Relaxed structures from a DFT study of interstitial O in amorphous InGaZnO4 of low density (5.24 g/cm³)

They can include metastable forms and reference structures, such as a clean host or a free molecule. Learned potentials proposed many of the starting structures, and made any amorphous part.

A periodic cell (Ga24In24O97Zn24, charge -2), relaxed in HSE06:
169
Lattice="13.1051 0 0 0 13.1051 0 0 0 13.1051" pbc="T T T"
O 5.7 12.501 0.028
O 0.267 0.493 0.131
Zn 10.67 4.569 0.089
Ga 9.662 7.668 0.126
O 5.319 4.185 0.242
O 1.309 5.446 0.228
O 0.221 10.453 0.211
O 11.417 8.12 0.288
O 9.292 5.904 0.48
O 5.661 9.449 0.547
Zn 7.525 10.164 0.536
In 2.47 7.154 0.575
Ga 4.657 11.014 0.582
O 3.162 1.203 0.781
Zn 12.38 12.037 0.783
O 2.861 11.082 0.901
O 10.699 0.015 1.083
O 6.659 6.721 1.113
O 8.761 8.836 1.199
O 6.52 2.062 1.388
O 8.023 11.877 1.361
Ga 0.422 4.343 1.477
O 10.171 3.244 1.583
O 11.972 5.461 1.724
In 1.483 0.851 1.805
Ga 8.082 5.926 1.875
Zn 5.48 8.038 1.861
O 1.208 8.23 1.929
O 0.252 2.569 2.034
Ga 5.594 3.64 1.952
In 12.446 7.48 2.043
Zn 1.354 10.277 2.04
Zn 11.538 1.845 2.07
In 6.351 13.1 2.057
O 3.748 7.083 2.237
Ga 9.413 12.649 2.364
In 8.404 2.648 2.483
O 7.221 4.394 2.53
O 5.064 11.447 2.465
Zn 9.857 9.399 2.603
O 0.222 12.022 2.558
O 1.289 5.052 3.05
O 8.149 0.736 3.129
O 4.35 3.777 3.231
In 10.751 4.734 3.296
Zn 3.214 5.399 3.348
O 9.126 6.215 3.343
O 11.328 8.515 3.391
O 10.064 11.232 3.424
O 10.873 0.836 3.598
O 2.327 0.546 3.668
O 2.505 10.19 3.661
O 5.575 8.611 3.812
O 5.266 0.596 3.914
In 3.34 8.378 3.907
In 3.587 12.062 3.872
Zn 5.863 10.486 4.056
O 9.232 3.481 4.231
In 12.117 12.367 4.173
O 12.021 3.444 4.37
O 8.685 8.916 4.426
O 7.319 11.636 4.353
Ga 0.529 4.27 4.541
Zn 8.111 4.964 4.701
O 11.69 6.064 4.725
In 4.477 2.353 4.815
Ga 8.84 10.749 4.767
O 3.38 6.614 4.913
O 1.978 3.127 4.988
In 10.277 7.552 4.986
Zn 7.019 7.932 4.958
Zn 10.506 2.11 5.071
In 7.084 0.463 5.226
Ga 1.692 1.311 5.243
O 6.696 6.036 5.424
O 4.464 10.987 5.431
O 0.185 0.426 5.615
O 6.49 2.449 5.593
Zn 4.784 5.893 5.977
O 11.487 11.739 5.986
O 8.976 0.957 6.12
O 3.262 1.006 6.179
O 9.387 5.9 6.151
O 4.251 3.975 6.262
O 0.533 4.89 6.327
In 11.376 4.928 6.461
O 8.891 10.982 6.55
Ga 2.356 4.069 6.71
O 10.616 3.071 6.829
O 10.51 8.595 6.93
Zn 9.931 12.569 6.925
O 7.422 8.302 6.957
O 6.241 12.687 7.018
Ga 4.787 11.528 7.122
Zn 5.854 3.316 7.206
Ga 12.768 12.552 7.185
In 7.743 6.179 7.402
Ga 8.873 9.377 7.424
In 8.822 2.508 7.58
O 1.769 2.708 7.747
O 2.676 5.577 7.752
O 5.454 6.5 7.848
O 0.225 10.878 7.834
Ga 2.648 0.932 7.993
In 12.217 9.232 7.961
O 7.46 4.131 8.094
Zn 0.69 5.883 8.139
Zn 5.688 8.379 8.139
O 0.563 7.816 8.272
O 5.245 10.184 8.308
O 3.69 12.437 8.328
O 11.239 13.1 8.284
O 0.966 0.188 8.365
O 11.611 5.63 8.442
O 5.386 1.962 8.513
Ga 6.332 0.406 8.627
O 8.019 1.035 8.879
Ga 3.998 5.921 8.93
O 8.454 10.05 9.06
O 8.719 6.708 9.204
O 12.53 2.711 9.376
Zn 1.146 11.691 9.424
Ga 11.413 1.309 9.487
O 9.901 2.548 9.587
Ga 1.251 2.972 9.564
Zn 11.198 4.08 9.6
O 2.881 1.818 9.691
O 3.505 7.505 9.749
Zn 6.644 10.419 9.725
O 4.799 4.464 9.774
O 11.164 8.989 9.84
Ga 4.481 2.664 9.929
O 1.123 4.84 9.876
In 10.801 6.929 9.925
Zn 6.832 4.425 10.014
In 1.52 8.073 10.1
Zn 4.096 11.861 10.142
O 6.091 12.391 10.112
O 6.282 8.45 10.206
Ga 8.482 1.773 10.522
O 0.808 10.06 10.504
Ga 7.684 7.33 10.586
In 9.485 10.069 10.779
O 2.339 12.392 10.975
O 12.94 7.314 11.116
O 7.384 3.015 11.202
O 11.034 5.256 11.19
O 11.428 0.981 11.309
O 6.887 5.878 11.329
O 1.221 2.447 11.43
In 4.5 8.487 11.41
O 4.774 1.761 11.467
O 9.154 8.04 11.49
O 4.237 10.522 11.547
In 0.111 5.251 11.614
O 8.471 0.38 11.721
O 7.647 10.69 11.675
Ga 6.964 12.4 11.821
In 2.786 1.129 11.918
In 12.313 9.33 11.865
O 10.85 10.979 11.934
O 2.354 8.519 12.097
Ga 12.778 1.899 12.219
In 2.04 10.673 12.176
Zn 10.257 12.838 12.297
Zn 6.091 2.502 12.587
O 4.331 6.835 12.59
O 12.383 3.632 12.847
Ga 5.807 5.839 12.818
